Relaxed crystal structures

PbAlO3 (R3), relaxed in r2SCAN:
{"group": "R3", "cell": {"a": 5.326, "c": 13.548}, "sites": [["Pb", "3a", 0, 0, 0.29], ["Pb", "3a", 0, 0, 0.7659], ["Al", "3a", 0, 0, 0.0119], ["Al", "3a", 0, 0, 0.507], ["O", "9b", 0.4015, 0, 0.2524], ["O", "9b", 0.5471, 0.0099, 0.749]]}

PbBeO3 (R-3c), relaxed in r2SCAN:
{"group": "R-3c", "cell": {"a": 5.055, "c": 15.345}, "sites": [["Pb", "6b", 0, 0, 0], ["Be", "6a", 0, 0, 0.25], ["O", "18e", 0.306, 0, 0.25]]}

PbBeO3 (C2/m), relaxed in r2SCAN:
{"group": "C2/m", "cell": {"a": 5.396, "b": 9.205, "c": 4.788, "beta": 111.32}, "sites": [["Pb", "4g", 0, 0.1687, 0], ["Be", "4i", 0.3653, 0, 0.6537], ["O", "4i", 0.2892, 0, 0.2857], ["O", "8j", 0.2433, 0.3496, 0.2455]]}

PbSiO3 (Pm-3m), relaxed in r2SCAN:
{"group": "Pm-3m", "cell": {"a": 3.71}, "sites": [["Pb", "1a", 0, 0, 0], ["Si", "1b", 0.5, 0.5, 0.5], ["O", "3c", 0, 0.5, 0.5]]}
